Relaxed structures from a DFT study of the Σ21 (111) twist grain boundary in fcc Rh

They can include metastable forms and reference structures, such as a clean host or a free molecule. Learned potentials proposed many of the starting structures, and made any amorphous part.

One form of the boundary (Rh91), relaxed in r2SCAN:
91
Lattice="6.1577 3.5552 -0.0053 -6.1577 3.5552 0.0036 -3.6399 -1.8591 28.7378" pbc="T T T"
Rh 0 0 0
Rh 1.758 2.032 0.002
Rh -0.881 2.541 0
Rh -3.54 3.042 0
Rh 3.519 4.062 -0.003
Rh 0.861 4.562 -0.003
Rh 0.291 1.528 2.196
Rh -2.35 2.029 2.189
Rh 4.693 3.047 2.177
Rh 2.051 3.552 2.198
Rh -0.581 4.065 2.206
Rh -3.222 4.57 2.199
Rh 1.172 6.097 2.205
Rh -1.183 1.009 4.375
Rh 3.242 2.537 4.381
Rh 0.588 3.051 4.403
Rh -2.054 3.545 4.381
Rh -4.695 4.074 4.389
Rh 2.337 5.071 4.397
Rh -0.289 5.599 4.393
Rh -3.524 3.05 6.515
Rh 1.801 2.051 6.55
Rh -0.893 2.502 6.558
Rh -6.156 3.603 6.579
Rh 3.491 4.051 6.593
Rh 0.841 4.593 6.63
Rh -1.735 5.033 6.552
Rh -0.657 3.685 8.84
Rh -1.511 1.116 8.858
Rh 1.067 1.576 8.92
Rh -5.908 2.579 8.91
Rh -3.295 3.135 8.95
Rh 2.015 4.135 8.894
Rh -2.461 5.69 8.902
Rh -2.7 0.092 11.085
Rh -0.078 0.576 11.088
Rh -4.46 2.109 11.083
Rh -1.817 2.625 11.068
Rh 0.806 3.13 11.063
Rh -3.598 4.658 11.077
Rh -0.963 5.166 11.073
Rh -1.242 -0.424 13.287
Rh -2.999 1.609 13.274
Rh -0.362 2.114 13.27
Rh 2.272 2.628 13.266
Rh -4.764 3.634 13.269
Rh -2.126 4.148 13.259
Rh 0.512 4.649 13.261
Rh -2.418 5.668 15.448
Rh -4.173 0.595 15.474
Rh -1.535 1.097 15.476
Rh 1.103 1.61 15.465
Rh -5.932 2.617 15.469
Rh -3.299 3.131 15.465
Rh -0.662 3.635 15.46
Rh -3.583 4.668 17.647
Rh -0.961 5.152 17.65
Rh -2.698 0.079 17.662
Rh -0.063 0.587 17.657
Rh -4.467 2.115 17.671
Rh -1.844 2.619 17.667
Rh 0.8 3.136 17.652
Rh -1.2 -0.446 19.833
Rh -5.676 1.11 19.84
Rh -0.366 2.109 19.785
Rh 2.248 2.666 19.825
Rh -4.728 3.668 19.815
Rh -3.003 1.559 19.895
Rh -2.15 4.129 19.877
Rh -4.502 0.652 22.104
Rh -7.151 1.193 22.141
Rh -1.926 0.212 22.183
Rh 2.495 1.641 22.155
Rh -0.136 2.195 22.219
Rh -2.768 2.743 22.177
Rh -5.462 3.193 22.184
Rh -3.372 -0.354 24.341
Rh -5.998 0.173 24.337
Rh 1.035 1.171 24.345
Rh -4.249 2.194 24.332
Rh -1.607 1.7 24.354
Rh -6.903 2.707 24.354
Rh -2.477 4.236 24.36
Rh -4.833 -0.852 26.53
Rh -0.439 0.675 26.535
Rh -3.079 1.18 26.529
Rh -5.712 1.693 26.537
Rh -1.311 3.216 26.545
Rh -3.952 3.716 26.539
Rh -8.354 2.198 26.558
Rh -5.419 3.212 28.733
